Relaxed structures: Im-3m Ta(110) on Fm-3m Rh(111)

5 cells of Ta(110) on 6 of Rh(111), with [1-13] along [10-1]; the film is strained by −0.2% and −2.3% in the plane and +1.4% along its normal. The learned potential PET-MAD placed the film on the substrate, for up to three pairs of terminations. DFT then relaxed up to 6 Å on each side of the interface, with the rest of the substrate held and the rest of the film rigid, and the same atoms of each slab alone.

The interface (Rh36Ta25), relaxed in r2SCAN+rVV10:
61
Lattice="-5.3662 0 0 1.3416 -6.971 0 0 0 35.84" pbc="T T F"
Rh -2.681 -6.197 6.683
Rh 0.002 -6.197 6.683
Rh -4.022 -3.873 6.683
Rh -1.339 -3.873 6.683
Rh -2.681 -1.55 6.683
Rh 0.002 -1.55 6.683
Rh -4.024 -5.424 8.822
Rh -1.341 -5.424 8.822
Rh -2.682 -3.1 8.822
Rh 0.001 -3.1 8.822
Rh -4.024 -0.777 8.822
Rh -1.341 -0.777 8.822
Rh -4.019 -6.966 10.985
Rh -1.336 -6.966 10.985
Rh -2.677 -4.643 10.985
Rh 0.006 -4.643 10.985
Rh -4.019 -2.319 10.985
Rh -1.336 -2.319 10.985
Rh -2.667 -6.192 13.161
Rh 0.014 -6.194 13.169
Rh -4.019 -3.867 13.17
Rh -1.335 -3.861 13.17
Rh -2.68 -1.543 13.173
Rh 0.002 -1.544 13.169
Rh -3.982 -5.42 15.322
Rh -1.315 -5.402 15.327
Rh -2.685 -3.094 15.338
Rh -4.051 -0.779 15.328
Rh -0.006 -3.085 15.358
Rh -1.371 -0.783 15.362
Rh -1.414 -6.924 17.481
Rh 0.096 -4.66 17.483
Rh -2.608 -4.612 17.608
Rh -4.023 -2.298 17.575
Rh -0.04 -0.034 17.604
Rh -1.327 -2.309 17.728
Ta -3.37 -5.814 19.795
Ta -0.503 -4.421 19.838
Ta -2.847 -3.004 19.843
Ta -2.214 -0.248 19.841
Ta 0.136 -1.662 19.858
Ta 0.534 -6.5 22.17
Ta -1.904 -5.131 22.172
Ta -4.314 -3.728 22.174
Ta -1.357 -2.333 22.206
Ta -3.766 -0.936 22.173
Ta -3.368 -5.817 24.524
Ta -0.417 -4.423 24.524
Ta -2.832 -3.029 24.524
Ta 0.12 -1.635 24.524
Ta -2.295 -0.24 24.524
Ta 0.522 -6.514 26.912
Ta -1.893 -5.119 26.912
Ta -4.308 -3.725 26.912
Ta -1.356 -2.331 26.912
Ta -3.771 -0.937 26.912
Ta -3.37 -5.821 29.152
Ta -0.418 -4.427 29.152
Ta -2.833 -3.032 29.152
Ta 0.119 -1.638 29.152
Ta -2.296 -0.244 29.152

The strained slab of Im-3m Ta(110) alone (Ta25), relaxed in r2SCAN+rVV10:
25
Lattice="-5.3662 0 0 1.3416 -6.971 0 0 0 22.4" pbc="T T F"
Ta -3.366 -5.802 6.581
Ta -0.415 -4.409 6.58
Ta -2.829 -3.014 6.581
Ta 0.121 -1.62 6.581
Ta -2.293 -0.225 6.58
Ta 0.524 -6.501 8.845
Ta -1.891 -5.106 8.845
Ta -4.306 -3.712 8.844
Ta -1.354 -2.318 8.845
Ta -3.769 -0.924 8.844
Ta -3.366 -5.804 11.202
Ta -0.414 -4.409 11.202
Ta -2.829 -3.015 11.202
Ta 0.122 -1.621 11.202
Ta -2.292 -0.227 11.202
Ta 0.525 -6.5 13.59
Ta -1.89 -5.106 13.59
Ta -4.305 -3.712 13.59
Ta -1.353 -2.317 13.59
Ta -3.768 -0.923 13.59
Ta -3.367 -5.807 15.829
Ta -0.416 -4.413 15.829
Ta -2.83 -3.019 15.829
Ta 0.121 -1.625 15.829
Ta -2.294 -0.231 15.829
